Relaxed structures: KCaP

In KCaP, every P atom was replaced by As or Sb. Each began in the structure of KCaP, and the atoms and the lattice relaxed within its symmetry.

KCaP (P4/nmm), relaxed in PBEsol+D3(BJ) (VASP):
{"group": "P4/nmm", "origin": 2, "cell": {"a": 4.869, "c": 7.294}, "sites": [["Ca", "2a", 0.25, 0.75, 0], ["K", "2c", 0.25, 0.25, 0.6232], ["P", "2c", 0.25, 0.25, 0.1948]]}

KCaAs (P4/nmm), relaxed in PBEsol+D3(BJ) (VASP):
{"group": "P4/nmm", "origin": 2, "cell": {"a": 4.954, "c": 7.498}, "sites": [["As", "2c", 0.25, 0.25, 0.1996], ["Ca", "2a", 0.25, 0.75, 0], ["K", "2c", 0.25, 0.25, 0.6261]]}

KCaSb (P4/nmm), relaxed in PBEsol (Quantum ESPRESSO):
{"group": "P4/nmm", "origin": 2, "cell": {"a": 5.253, "c": 8.164}, "sites": [["Ca", "2a", 0.25, 0.75, 0], ["K", "2c", 0.25, 0.25, 0.6337], ["Sb", "2c", 0.25, 0.25, 0.2061]]}

KCaSb (P4/nmm), relaxed in PBEsol+D3(BJ) (VASP):
{"group": "P4/nmm", "origin": 2, "cell": {"a": 5.148, "c": 8.065}, "sites": [["Ca", "2a", 0.25, 0.75, 0], ["K", "2c", 0.25, 0.25, 0.6348], ["Sb", "2c", 0.25, 0.25, 0.2122]]}

KCaAs (P4/nmm), held on the lattice of KCaP, relaxed in r2SCAN (VASP):
{"group": "P4/nmm", "origin": 2, "cell": {"a": 5.018, "c": 7.479}, "sites": [["As", "2c", 0.25, 0.25, 0.198], ["Ca", "2a", 0.25, 0.75, 0], ["K", "2c", 0.25, 0.25, 0.6267]]}

KCaAs (P4/nmm), held on the lattice of KCaP, relaxed in PBEsol (Quantum ESPRESSO):
{"group": "P4/nmm", "origin": 2, "cell": {"a": 4.965, "c": 7.378}, "sites": [["As", "2c", 0.25, 0.25, 0.1991], ["Ca", "2a", 0.25, 0.75, 0], ["K", "2c", 0.25, 0.25, 0.6276]]}

KCaAs (P4/nmm), held on the lattice of KCaP, relaxed in PBEsol+D3(BJ) (VASP):
{"group": "P4/nmm", "origin": 2, "cell": {"a": 4.869, "c": 7.295}, "sites": [["As", "2c", 0.25, 0.25, 0.2047], ["Ca", "2a", 0.25, 0.75, 0], ["K", "2c", 0.25, 0.25, 0.6294]]}
